Relaxed structures from a DFT study of Cl on C's site next to interstitial F in SiC (P63mc)

They can include metastable forms and reference structures, such as a clean host or a free molecule. Learned potentials proposed many of the starting structures, and made any amorphous part.

A periodic cell (C199ClFSi200), relaxed in HSE06:
401
Lattice="15.3642 0 0 -7.6821 13.3058 0 0 0 20.1129" pbc="T T T"
Si 9.219 0.001 0.001
Si 12.292 0 0
Si 7.683 2.663 0
Si 10.755 2.662 -0.001
Si 9.218 5.325 -0.001
Si 7.682 7.984 -0.001
Si -6.146 10.643 -0.002
Si 3.074 10.645 0
Si 6.147 10.643 0
C 6.148 0.001 1.882
C 9.221 0.002 1.885
C 12.294 0.002 1.886
C -1.537 2.661 1.871
C 1.541 2.659 1.873
C 4.618 2.663 1.87
C 7.686 2.663 1.884
C 10.757 2.663 1.885
C -3.076 5.326 1.876
C 0 5.329 1.872
C 3.078 5.326 1.874
C 6.149 5.325 1.882
C 9.219 5.325 1.884
C -4.609 7.985 1.884
C -1.541 7.99 1.871
C 1.543 7.991 1.869
C 4.612 7.986 1.882
C 7.683 7.984 1.886
C -6.145 10.644 1.885
C -3.073 10.645 1.881
C 0.001 10.648 1.881
C 3.076 10.648 1.884
C 6.148 10.645 1.886
C -7.681 13.301 1.878
C -4.607 13.3 1.873
Si -0.002 1.77 2.49
Si 3.088 1.768 2.484
Si 6.151 1.775 2.508
Si 9.221 1.776 2.513
Si 12.294 1.776 2.508
Si -1.541 4.437 2.489
Si 1.541 4.439 2.49
Si 4.613 4.436 2.504
Si 7.684 4.437 2.512
Si 10.754 4.438 2.509
Si -3.071 7.1 2.508
Si 0.002 7.115 2.483
Si 3.074 7.101 2.505
Si 6.146 7.098 2.514
Si 9.22 7.098 2.514
Si -4.608 9.758 2.513
Si -1.536 9.762 2.507
Si 1.539 9.763 2.508
Si 4.61 9.759 2.513
Si 7.683 9.758 2.515
Si -6.143 12.418 2.509
Si -3.069 12.418 2.508
Si 0.002 12.421 2.51
Si 3.075 12.421 2.513
Si 6.147 12.418 2.512
C -0.002 1.767 4.377
C 3.104 1.759 4.361
C 6.155 1.774 4.399
C 9.225 1.777 4.405
C 12.296 1.777 4.406
C -1.543 4.438 4.374
C 1.537 4.436 4.377
C 4.615 4.433 4.393
C 7.684 4.437 4.404
C 10.753 4.436 4.401
C -3.07 7.099 4.401
C 0.003 7.134 4.358
C 3.073 7.101 4.395
C 6.146 7.098 4.406
C 9.221 7.098 4.407
C -4.607 9.759 4.405
C -1.535 9.766 4.397
C 1.541 9.768 4.396
C 4.61 9.76 4.405
C 7.684 9.758 4.407
C -6.143 12.42 4.404
C -3.066 12.417 4.399
C 0.004 12.425 4.399
C 3.077 12.424 4.405
C 6.147 12.418 4.405
Si 1.566 2.632 4.933
Si -0.012 5.369 4.933
Si 6.151 0.002 5.022
Si 9.221 0.003 5.025
Si 12.294 0.001 5.026
Si -1.53 2.666 4.996
Si 4.621 2.661 5.015
Si 7.687 2.663 5.024
Si 10.757 2.665 5.026
Si 3.079 5.325 5.011
Si 6.147 5.322 5.025
Si 9.219 5.324 5.026
Si 12.288 5.323 5.016
Si -4.606 7.985 5.028
Si -1.534 7.996 5.017
Si 1.54 7.997 5.018
Si 4.608 7.985 5.027
Si 7.683 7.983 5.028
Si -6.143 10.643 5.026
Si -3.069 10.646 5.025
Si 3.074 10.649 5.025
Si 6.146 10.643 5.027
Si 0.003 10.652 5.02
Si -4.598 13.302 5.015
Si 7.682 13.303 5.019
C 1.582 2.577 6.781
C -0.05 5.413 6.775
C 6.151 0.001 6.909
C 9.222 0.004 6.912
C 12.297 0.009 6.915
C -1.498 2.683 6.922
C 4.622 2.657 6.904
C 7.69 2.661 6.91
C 10.767 2.662 6.915
C 3.092 5.33 6.887
C 6.151 5.322 6.911
C 9.219 5.322 6.913
C 12.281 5.319 6.905
C -4.605 7.984 6.914
C -1.537 8.002 6.903
C 1.54 8.002 6.9
C 4.609 7.989 6.913
C 7.683 7.984 6.914
C -6.144 10.643 6.913
C -3.069 10.646 6.909
C 6.145 10.644 6.914
C 0.002 10.657 6.901
C 3.075 10.654 6.909
C -4.596 13.295 6.906
C 7.678 13.297 6.917
Si 0.104 3.619 7.216
Si 1.546 0.865 7.502
Si 4.619 0.887 7.537
Si 7.685 0.888 7.541
Si 10.754 0.887 7.542
Si 13.833 0.89 7.542
Si 3.075 3.539 7.52
Si 6.152 3.547 7.538
Si 9.221 3.55 7.541
Si 12.3 3.553 7.542
Si -1.555 6.227 7.51
Si 1.535 6.222 7.529
Si 4.612 6.212 7.534
Si 7.683 6.209 7.542
Si 10.752 6.21 7.543
Si 0.005 8.887 7.537
Si 3.071 8.879 7.549
Si 6.145 8.868 7.544
Si 9.221 8.867 7.543
Si -4.602 11.524 7.538
Si -1.533 11.533 7.54
Si 1.537 11.535 7.541
Si 4.609 11.531 7.541
Si 7.681 11.522 7.542
Si -3.068 8.877 7.551
F 1.268 4.297 8.305
C 13.787 0.82 9.445
C 1.543 0.859 9.419
C 4.618 0.879 9.436
C 7.68 0.888 9.436
C 10.742 0.879 9.44
C 6.162 3.55 9.433
C 12.239 3.532 9.449
C 9.201 3.55 9.434
C -1.582 6.216 9.394
C 4.621 6.211 9.43
C 7.686 6.209 9.434
C 10.755 6.204 9.435
C 1.612 6.307 9.432
C -3.068 8.878 9.439
C 0.001 8.916 9.419
C 3.082 8.896 9.439
C 6.149 8.867 9.434
C 9.221 8.865 9.434
C -4.607 11.519 9.431
C -1.54 11.537 9.433
C 1.536 11.538 9.435
C 4.601 11.51 9.434
C 7.682 11.525 9.435
C 3.146 3.522 9.458
Cl -0.193 3.425 9.678
Si 4.666 2.643 10.081
Si 10.696 2.649 10.07
Si 7.679 2.659 10.06
Si -3.075 5.326 10.063
Si 3.084 5.341 10.061
Si 6.15 5.327 10.056
Si 9.217 5.326 10.059
Si -4.598 7.984 10.056
Si -1.5 7.99 10.084
Si 1.523 8.035 10.098
Si 4.603 7.988 10.054
Si 7.684 7.981 10.056
Si -3.068 10.637 10.057
Si 3.067 10.641 10.06
Si 6.142 10.633 10.058
Si 9.221 10.634 10.057
Si -0.004 10.658 10.056
Si 4.564 13.247 10.068
Si -4.582 13.272 10.058
Si -1.532 13.298 10.06
Si 1.524 13.298 10.063
Si 7.675 13.283 10.069
Si 13.459 2.427 10.242
Si 1.823 2.489 10.188
Si 0.013 5.994 10.302
C 6.144 0 11.948
C 7.677 2.659 11.947
C 3.07 5.322 11.947
C 6.145 5.32 11.943
C 9.216 5.319 11.944
C 12.29 5.319 11.947
C 4.612 7.981 11.942
C 7.681 7.981 11.942
C 10.748 7.98 11.942
C -0.004 10.647 11.948
C 3.07 10.65 11.948
C 6.142 10.64 11.944
C 9.217 10.641 11.942
C -3.078 10.651 11.944
C -4.608 13.299 11.945
C 7.677 13.298 11.948
C 1.553 2.636 11.986
C 13.761 2.614 12.031
C 4.622 2.653 11.963
C 10.734 2.653 11.958
C -0.006 5.293 12.012
C -1.574 8.01 11.97
C 1.565 8.021 11.981
C 1.528 13.304 11.95
C 4.591 13.291 11.957
Si -0.005 7.129 12.53
Si 12.231 1.737 12.64
Si -0.014 1.755 12.595
Si 3.104 1.752 12.609
Si 6.152 1.768 12.587
Si 9.202 1.769 12.584
Si -1.547 4.428 12.593
Si 1.536 4.436 12.585
Si 4.61 4.436 12.576
Si 7.679 4.434 12.574
Si 10.748 4.433 12.577
Si -3.079 7.106 12.58
Si 3.073 7.109 12.581
Si 6.144 7.096 12.569
Si 9.216 7.095 12.569
Si -4.606 9.753 12.571
Si -1.548 9.764 12.583
Si 1.54 9.769 12.592
Si 4.6 9.753 12.572
Si 7.68 9.753 12.571
Si -6.145 12.408 12.576
Si -3.07 12.413 12.576
Si -0.006 12.414 12.577
Si 3.058 12.408 12.584
Si 6.134 12.406 12.579
C -0.004 1.771 14.474
C 3.077 1.768 14.483
C 6.146 1.771 14.474
C 9.211 1.771 14.473
C 12.27 1.761 14.506
C -1.544 4.431 14.476
C 1.539 4.432 14.471
C 4.609 4.433 14.467
C 7.68 4.434 14.465
C 10.751 4.431 14.469
C -3.077 7.093 14.471
C -0.002 7.109 14.46
C 3.072 7.095 14.471
C 6.144 7.096 14.462
C 9.216 7.095 14.463
C -4.61 9.756 14.463
C -1.538 9.765 14.473
C 1.533 9.767 14.479
C 4.605 9.757 14.465
C 7.68 9.756 14.463
C -6.148 12.417 14.466
C -3.075 12.418 14.467
C -0.004 12.42 14.469
C 3.066 12.416 14.474
C 6.14 12.417 14.469
Si 1.536 2.662 15.092
Si 4.614 2.662 15.094
Si 7.679 2.662 15.092
Si 10.74 2.661 15.104
Si 13.819 2.66 15.096
Si -0.002 5.335 15.075
Si 3.073 5.323 15.089
Si 6.145 5.323 15.085
Si 9.215 5.322 15.086
Si 12.286 5.322 15.092
Si -1.533 7.984 15.082
Si 1.529 7.985 15.083
Si 4.607 7.982 15.085
Si 7.68 7.981 15.083
Si 10.754 7.981 15.085
Si -3.074 10.643 15.087
Si -0.003 10.647 15.094
Si 3.069 10.642 15.093
Si 6.142 10.64 15.086
Si 9.217 10.64 15.084
Si -4.609 13.298 15.094
Si -1.538 13.304 15.091
Si 1.53 13.303 15.093
Si 4.6 13.293 15.105
Si 7.679 13.3 15.091
C 6.144 -0.001 16.974
C 9.217 0 16.977
C 1.535 2.66 16.973
C 4.61 2.662 16.975
C 7.681 2.662 16.976
C 10.749 2.662 16.983
C 13.825 2.659 16.976
C -0.001 5.324 16.966
C 3.073 5.322 16.973
C 6.145 5.323 16.97
C 9.216 5.322 16.972
C 12.288 5.322 16.975
C -1.54 7.985 16.971
C 1.537 7.985 16.972
C 4.61 7.984 16.971
C 7.681 7.983 16.97
C 10.752 7.984 16.97
C -3.075 10.645 16.972
C -0.002 10.647 16.977
C 3.073 10.645 16.977
C 6.144 10.643 16.972
C 9.217 10.643 16.969
C -4.611 13.303 16.975
C 4.607 13.3 16.983
C 7.68 13.303 16.973
Si 1.535 0.885 17.599
Si 4.609 0.886 17.6
Si 7.68 0.887 17.603
Si 10.752 0.886 17.606
Si 13.826 0.884 17.602
Si 3.073 3.549 17.599
Si 12.288 3.549 17.602
Si -0.001 3.551 17.596
Si 6.146 3.551 17.6
Si 9.215 3.551 17.606
Si -1.537 6.211 17.595
Si 1.535 6.211 17.595
Si 4.609 6.211 17.598
Si 7.681 6.21 17.599
Si 10.752 6.211 17.599
Si -3.075 8.87 17.597
Si -0.001 8.87 17.597
Si 3.073 8.87 17.599
Si 6.145 8.869 17.599
Si 9.217 8.869 17.599
Si -4.611 11.528 17.6
Si -1.539 11.531 17.602
Si 1.535 11.531 17.603
Si 4.609 11.527 17.607
Si 7.681 11.528 17.599
C 1.536 0.885 19.488
C 4.609 0.887 19.489
C 7.682 0.888 19.493
C 10.755 0.888 19.495
C 13.828 0.886 19.49
C 0 3.549 19.485
C 3.074 3.549 19.487
C 12.29 3.549 19.49
C 6.149 3.551 19.489
C 9.218 3.55 19.495
C -1.538 6.211 19.485
C 1.537 6.211 19.485
C 4.612 6.211 19.488
C 7.683 6.211 19.49
C 10.752 6.212 19.489
C -3.076 8.872 19.487
C 0 8.872 19.487
C 3.076 8.873 19.488
C 6.147 8.871 19.491
C 9.217 8.871 19.491
C -4.611 11.529 19.488
C -1.538 11.532 19.492
C 1.538 11.533 19.493
C 4.611 11.531 19.496
C 7.682 11.529 19.489
Si 6.146 0 20.11
Si -1.537 2.661 20.102
Si 1.537 2.661 20.102
Si 4.613 2.663 20.103
Si -3.075 5.326 20.105
Si 0 5.326 20.101
Si 3.075 5.325 20.104
Si 6.147 5.325 20.11
Si -4.61 7.985 20.11
Si -1.539 7.987 20.102
Si 1.539 7.987 20.102
Si 4.611 7.985 20.11
Si -3.074 10.644 20.109
Si 0 10.645 20.109
Si -7.681 13.303 20.107
Si -4.609 13.302 20.104

A periodic cell (C199ClFSi200, charge +2), relaxed in DD-r2SCAN (15.1% exact exchange):
401
Lattice="15.3472 0 0 -7.6736 13.2911 0 0 0 20.0951" pbc="T T T"
Si 6.141 0 -0.002
Si 7.675 2.657 -0.002
Si 6.136 10.635 -0.001
Cl 0.276 5.157 1.572
C -0.005 0.011 1.885
C 6.139 0 1.884
C 9.209 0 1.883
C 1.574 2.6 1.879
C 10.731 2.649 1.884
C -1.535 2.684 1.886
C 4.615 2.652 1.884
C 7.674 2.658 1.884
C 3.14 5.312 1.879
C 6.157 5.324 1.877
C 9.172 5.325 1.877
C 12.159 5.298 1.85
C 1.513 7.962 1.886
C 4.592 7.973 1.885
C 7.662 7.982 1.882
C 10.72 7.988 1.879
C -1.579 8.087 1.85
C 0.002 10.648 1.884
C 3.071 10.634 1.881
C 6.134 10.636 1.883
C 9.197 10.639 1.882
C -3.095 10.66 1.877
C -4.601 13.272 1.877
C 4.604 13.289 1.881
Si 3.109 1.714 2.516
Si -0.001 1.768 2.538
Si 6.15 1.766 2.515
Si 9.2 1.764 2.516
Si 12.255 1.753 2.522
Si 4.674 4.425 2.516
Si 7.669 4.43 2.516
Si 10.661 4.419 2.506
Si -3.106 7.11 2.513
Si 3.073 7.092 2.538
Si 6.138 7.094 2.516
Si 9.191 7.096 2.515
Si 4.605 9.749 2.517
Si -4.619 9.758 2.515
Si -1.566 9.823 2.506
Si 1.54 9.776 2.522
Si 7.667 9.751 2.514
Si -6.144 12.403 2.516
Si -3.071 12.41 2.516
Si 0.003 12.416 2.516
Si 3.066 12.407 2.517
Si 6.137 12.404 2.517
Si 1.875 4.234 2.619
Si -1.827 4.345 2.659
Si -0.072 7.384 2.658
F -1.257 6.042 2.946
C -0.003 1.766 4.42
C 3.071 1.768 4.405
C 6.139 1.772 4.403
C 9.204 1.77 4.404
C 12.269 1.759 4.41
C 1.547 4.423 4.408
C 4.608 4.431 4.405
C 7.669 4.43 4.404
C 10.725 4.428 4.401
C -3.081 7.095 4.415
C 3.073 7.094 4.42
C 6.139 7.089 4.405
C 9.204 7.09 4.404
C 4.604 9.749 4.405
C 7.672 9.748 4.403
C -4.608 9.75 4.404
C -1.541 9.764 4.401
C 1.542 9.761 4.41
C -6.139 12.404 4.405
C -3.072 12.41 4.404
C -0.001 12.409 4.404
C 3.068 12.406 4.405
C 6.137 12.404 4.405
C -1.573 4.352 4.489
C 0.049 7.161 4.489
Si 6.138 0.001 5.029
Si 9.207 0.001 5.03
Si 4.61 2.655 5.033
Si 7.672 2.658 5.029
Si 10.733 2.655 5.033
Si -0.009 5.322 5.039
Si 6.145 5.321 5.034
Si 9.197 5.32 5.032
Si 4.616 7.982 5.035
Si 7.673 7.978 5.029
Si 10.732 7.981 5.036
Si -3.078 10.641 5.032
Si -0.002 10.643 5.033
Si 3.076 10.642 5.034
Si 6.14 10.632 5.03
Si 9.205 10.632 5.029
Si -4.605 13.284 5.034
Si 4.6 13.28 5.034
Si 7.674 13.277 5.035
Si 1.533 2.63 5.053
Si 13.798 2.604 5.086
Si 3.093 5.332 5.053
Si 12.242 5.319 5.064
Si -1.554 8.004 5.064
Si 1.574 8.014 5.085
C 3.068 0 6.912
C 6.138 0.001 6.909
C 9.208 0 6.91
C 13.81 2.639 6.945
C 1.535 2.657 6.919
C 4.604 2.658 6.91
C 7.673 2.658 6.909
C 10.742 2.657 6.912
C 0.003 5.314 6.908
C 3.071 5.317 6.919
C 6.138 5.318 6.912
C 9.206 5.318 6.912
C 12.269 5.317 6.93
C -1.539 7.982 6.929
C 1.55 7.986 6.945
C 4.607 7.977 6.915
C 7.673 7.976 6.91
C 10.739 7.977 6.917
C -6.14 10.633 6.91
C -3.072 10.635 6.912
C 0 10.635 6.912
C 3.072 10.635 6.914
C 6.139 10.633 6.911
C 4.604 13.288 6.914
C 7.673 13.287 6.915
Si 1.534 0.879 7.547
Si 4.605 0.884 7.541
Si 7.673 0.886 7.54
Si 10.742 0.884 7.543
Si 3.074 3.542 7.547
Si 6.141 3.545 7.541
Si 9.206 3.545 7.541
Si -1.539 6.205 7.547
Si 4.61 6.207 7.547
Si 7.673 6.205 7.543
Si 6.142 8.862 7.544
Si 9.205 8.862 7.544
Si -4.607 11.518 7.543
Si -1.536 11.521 7.541
Si 1.536 11.521 7.543
Si 4.605 11.518 7.544
Si 7.674 11.515 7.544
Si 13.811 0.871 7.56
Si -0.002 3.538 7.551
Si 12.272 3.539 7.553
Si 1.539 6.207 7.551
Si 10.734 6.207 7.551
Si -3.078 8.866 7.551
Si 0.002 8.869 7.553
Si 3.082 8.869 7.56
C 1.534 0.885 9.432
C 4.604 0.886 9.427
C 7.673 0.886 9.427
C 10.743 0.885 9.429
C 13.812 0.88 9.441
C 0 3.545 9.433
C 3.07 3.544 9.43
C 6.139 3.545 9.427
C 9.207 3.545 9.428
C 12.276 3.543 9.435
C -1.534 6.202 9.431
C 1.534 6.202 9.433
C 4.604 6.204 9.432
C 7.673 6.204 9.429
C 10.741 6.204 9.435
C -3.072 8.862 9.435
C 0 8.863 9.435
C 3.075 8.864 9.441
C 6.14 8.861 9.43
C 9.207 8.862 9.431
C -4.605 11.519 9.429
C -1.536 11.519 9.428
C 1.535 11.519 9.429
C 4.605 11.518 9.43
C 7.674 11.518 9.43
Si 6.139 0 10.048
Si 9.208 0 10.049
Si 4.607 2.657 10.047
Si 7.673 2.658 10.048
Si 6.14 5.317 10.049
Si -4.604 13.29 10.049
Si 1.536 2.657 10.051
Si 10.74 2.657 10.05
Si 13.811 2.656 10.053
Si 0 5.317 10.052
Si 3.071 5.316 10.051
Si 9.206 5.316 10.051
Si 12.276 5.316 10.052
Si -1.536 7.977 10.052
Si 1.536 7.977 10.053
Si 4.608 7.976 10.054
Si 7.674 7.975 10.051
Si 10.74 7.976 10.053
Si -6.139 10.633 10.051
Si -3.071 10.635 10.051
Si -0.001 10.637 10.05
Si 3.071 10.636 10.054
Si 6.139 10.633 10.051
Si 4.602 13.288 10.054
Si 7.674 13.287 10.054
C 6.139 0 11.93
C 9.208 0 11.932
C -1.535 2.658 11.935
C 1.536 2.658 11.933
C 4.606 2.657 11.928
C 7.673 2.658 11.93
C 10.741 2.658 11.931
C -3.07 5.317 11.934
C 0 5.317 11.934
C 3.07 5.316 11.933
C 6.14 5.317 11.93
C 9.207 5.317 11.932
C -4.606 7.976 11.934
C -1.535 7.975 11.934
C 1.534 7.975 11.935
C 4.607 7.975 11.934
C 7.673 7.975 11.933
C -6.139 10.633 11.933
C -3.07 10.634 11.932
C -0.001 10.635 11.931
C 3.07 10.635 11.934
C 6.139 10.633 11.934
C -7.673 13.289 11.934
C -4.604 13.29 11.93
C 4.603 13.289 11.934
Si 0 1.769 12.554
Si 3.074 1.77 12.552
Si 6.14 1.771 12.556
Si 9.206 1.772 12.558
Si 12.273 1.77 12.554
Si -1.535 4.431 12.557
Si 1.534 4.431 12.556
Si 4.609 4.428 12.552
Si 7.674 4.429 12.557
Si 10.74 4.429 12.555
Si -3.072 7.09 12.556
Si 0 7.088 12.557
Si 3.072 7.09 12.554
Si 6.14 7.088 12.559
Si 9.207 7.089 12.559
Si -4.605 9.748 12.559
Si 4.605 9.748 12.56
Si 7.673 9.747 12.56
Si -1.535 9.75 12.555
Si 1.535 9.752 12.554
Si -6.138 12.404 12.559
Si -3.068 12.406 12.557
Si 0 12.407 12.558
Si 3.068 12.406 12.56
Si 6.138 12.404 12.56
C 0 1.77 14.443
C 3.076 1.769 14.44
C 6.141 1.771 14.447
C 9.206 1.771 14.448
C 12.272 1.769 14.441
C 4.611 4.426 14.44
C 7.674 4.429 14.447
C 10.74 4.428 14.445
C -3.072 7.09 14.446
C 3.072 7.09 14.443
C 6.139 7.088 14.449
C 9.207 7.088 14.449
C -4.605 9.748 14.449
C 7.673 9.747 14.45
C -1.535 9.751 14.445
C 1.534 9.754 14.441
C -6.138 12.405 14.449
C -3.068 12.405 14.447
C 0 12.407 14.448
C -1.534 4.431 14.454
C 1.535 4.43 14.453
C 0 7.087 14.454
C 4.604 9.748 14.45
C 3.068 12.406 14.45
C 6.138 12.405 14.45
Si 1.543 2.648 15.044
Si 13.805 2.648 15.045
Si 3.083 5.314 15.044
Si 1.539 7.986 15.045
Si 6.14 0 15.066
Si 9.207 0.001 15.067
Si 4.609 2.655 15.06
Si 7.674 2.657 15.066
Si 10.739 2.656 15.062
Si 0 5.316 15.061
Si 6.142 5.316 15.063
Si 9.206 5.316 15.064
Si 12.269 5.316 15.052
Si -1.539 7.982 15.052
Si 4.607 7.977 15.064
Si 7.673 7.976 15.067
Si 10.739 7.977 15.063
Si -6.14 10.633 15.067
Si -3.071 10.635 15.064
Si 0 10.638 15.062
Si 3.07 10.635 15.065
Si 6.139 10.633 15.068
Si -4.602 13.289 15.063
Si 4.602 13.289 15.065
Si 7.673 13.288 15.064
C 1.552 2.642 16.926
C 13.797 2.644 16.925
C 4.609 2.656 16.949
C 10.739 2.657 16.949
C 3.092 5.31 16.926
C 6.144 5.315 16.95
C 9.205 5.316 16.95
C 12.263 5.314 16.939
C -1.54 7.989 16.939
C 1.54 7.995 16.925
C 10.739 7.977 16.949
C -3.07 10.636 16.95
C 0 10.637 16.949
C -4.6 13.288 16.95
C 6.14 0 16.953
C 9.207 0.001 16.953
C 15.346 -0.001 16.952
C 7.674 2.657 16.953
C 0.004 5.314 17.003
C 4.604 7.976 16.952
C 7.671 7.976 16.953
C 3.069 10.636 16.953
C 6.137 10.634 16.955
C 9.206 10.634 16.953
C 4.601 13.29 16.953
Si 0.001 3.47 17.503
Si -1.586 6.232 17.529
Si 1.6 6.239 17.503
Si 1.54 0.871 17.57
Si 4.607 0.883 17.577
Si 7.674 0.886 17.58
Si 10.74 0.885 17.578
Si 13.807 0.876 17.575
Si 3.079 3.539 17.56
Si 6.143 3.543 17.577
Si 9.206 3.544 17.578
Si 12.27 3.538 17.563
Si 4.62 6.206 17.57
Si 7.674 6.205 17.575
Si 10.728 6.208 17.572
Si -3.081 8.871 17.572
Si 0.002 8.87 17.563
Si 3.076 8.87 17.575
Si 6.139 8.863 17.58
Si 9.203 8.864 17.578
Si -4.607 11.517 17.575
Si -1.536 11.521 17.578
Si 1.535 11.522 17.578
Si 4.604 11.519 17.579
Si 7.672 11.518 17.58
C 0.006 3.485 19.387
C -1.558 6.216 19.446
C 1.589 6.227 19.387
C 1.538 0.878 19.466
C 4.605 0.884 19.471
C 7.673 0.886 19.473
C 10.741 0.885 19.471
C 13.81 0.89 19.474
C 3.075 3.541 19.461
C 6.141 3.545 19.471
C 9.207 3.546 19.472
C 12.274 3.54 19.457
Si 0.021 5.304 19.48
C 4.613 6.204 19.466
C 7.672 6.208 19.466
C 10.736 6.208 19.463
C -3.078 8.864 19.463
C 0.002 8.867 19.457
C 3.065 8.861 19.474
C 6.133 8.863 19.473
C 9.202 8.865 19.47
C -4.609 11.517 19.466
C -1.537 11.519 19.472
C 1.534 11.521 19.471
C 4.602 11.52 19.472
C 7.669 11.523 19.473
Si 9.207 0.001 20.093
Si 12.273 -0.001 20.09
Si 15.344 0 20.093
Si 1.558 2.637 20.065
Si 4.616 2.651 20.089
Si 10.734 2.652 20.09
Si 13.797 2.659 20.075
Si 3.1 5.307 20.065
Si 6.149 5.317 20.087
Si 9.198 5.319 20.088
Si 12.245 5.299 20.075
Si -1.535 8.011 20.075
Si 1.526 7.987 20.075
Si 4.603 7.977 20.093
Si 7.669 7.979 20.092
Si 10.733 7.981 20.089
Si -3.077 10.64 20.088
Si 0 10.644 20.09
Si 3.068 10.637 20.09
Si 9.202 10.635 20.092
Si -4.6 13.282 20.087
